Relaxed structures from a DFT study of the gas-phase protolysis RhCl(PF3)2 + CH3OH → Rh(CH3O)(PF3)2 + HCl

They can include metastable forms and fragments. Learned potentials proposed many of the starting structures.

A free molecule (1 C, 6 F, 3 H, 1 O, 2 P and 1 Rh atoms, singlet), relaxed in ωB97X-D3(BJ):
14
pbc="F F F"
Rh 0.032 -0.214 -0.178
C 0.631 -1.713 -1.808
H 0.446 -1.519 -2.881
H 1.208 -0.685 -1.495
H 1.445 -2.448 -1.663
O -0.476 -1.916 -1.054
F 0.014 2.879 0.717
P 0.909 1.618 0.487
F 2.004 2.275 -0.415
F 1.683 1.667 1.843
F -1.224 0.343 2.718
P -1.554 -0.033 1.241
F -2.67 1.023 0.989
F -2.449 -1.275 1.499

The reactants' complex (1 C, 1 Cl, 6 F, 4 H, 1 O, 2 P and 1 Rh atoms, singlet), relaxed in ωB97X-D3(BJ):
16
pbc="F F F"
Rh -0.577 -0.23 0.196
Cl -2.348 -1.05 -1.066
F -1.498 1.695 2.579
P -1.975 0.811 1.383
F -3.059 -0.014 2.122
F -2.89 1.848 0.68
F 1.348 2 1.476
P 1.076 0.469 1.338
F 2.505 0.024 0.883
F 1.191 0.102 2.849
C 1.315 -0.727 -2.221
H 1.723 -1.458 -2.935
H 0.681 0.003 -2.746
H 2.143 -0.21 -1.721
O 0.569 -1.416 -1.202
H -0.202 -1.848 -1.616
